Computed properties of Sr2CdBiSb (Cmc21)

Sr2CdBiSb was modelled from Ba2CdSb2 (Cmc21; itself a constructed crystal) by replacing Ba by Sr, then replacing 50% of the Sb by Bi in an ordered pattern.

Method
The geometry is from HSE06 (VASP, 450 eV cutoff) under symmetry constraints. Values from r2SCAN (VASP) and the machine-learned potential MACE-MPA-0 follow a separate relaxation.

Computing times, on virtual CPUs of a shared Intel Xeon server
Method | k-points | One run
HSE06 (VASP) | 3×2×3 | not given
r2SCAN (VASP) | 5×3×5 | not given
GLLB-SC (GPAW) | 5×3×5 | 6.8 min on 2 CPUs
TASK (GPAW) | 5×3×5 | 20 min on 2 CPUs
B3PW91 (VASP) | 3×2×3 | not given
MACE-MPA-0 | n/a | under 1 s on 1 CPU
One run is the wall time to compute the 10-atom cell from scratch, at fixed geometry with those k-points, plus any analysis of its bands, orbitals and charges, which differs between methods. Semilocal runs correct the energies, forces and stresses of HSE06 (VASP) for a coarse k-mesh, and a single run's time leaves them out.

Spin-orbit coupling is left out of the properties listed below, though the crystal holds Bi and Sb. The HSE06 k-mesh is coarse, which can put its gap about 0.05 eV off.

Structure
data_Sr2CdBiSb
_symmetry_space_group_name_H-M 'Cmc21'
_symmetry_Int_Tables_number 36
_cell_length_a 4.835
_cell_length_b 18.284
_cell_length_c 7.851
_cell_angle_alpha 90
_cell_angle_beta 90
_cell_angle_gamma 90
loop_
_atom_site_label
_atom_site_fract_x
_atom_site_fract_y
_atom_site_fract_z
Cd1 0 0.5937 0.3428
Bi1 0 0.1744 0.241
Sb1 0 0.4351 0.2168
Sr1 0 0.0245 0.0026
Sr2 0 0.1986 0.6815

Properties
Property | HSE06 | r2SCAN | MACE-MPA-0
Band gap (eV) | 0.73 | 0.62 | n/a
Formation energy (eV/atom) | −0.905 | −0.960 | −0.777
Volume per atom (Å³) | 34.70 | 34.77 | 34.48
Bulk modulus (GPa) | n/a | n/a | 27
Harmonic-mean electron mass (m_e) | n/a | 0.081 | n/a
Harmonic-mean hole mass (m_e) | n/a | 0.19 | n/a

In HSE06 the gap is direct; the valence edge is mainly Sb p and Bi p. PBEsol in the program VASP disagrees on the band gap, giving 0.18 eV. TASK in the program GPAW disagrees on the band gap, giving 1.17 eV.

Stability
At 0 K, MACE-MPA-0 finds no imaginary vibration in a supercell of 40 atoms.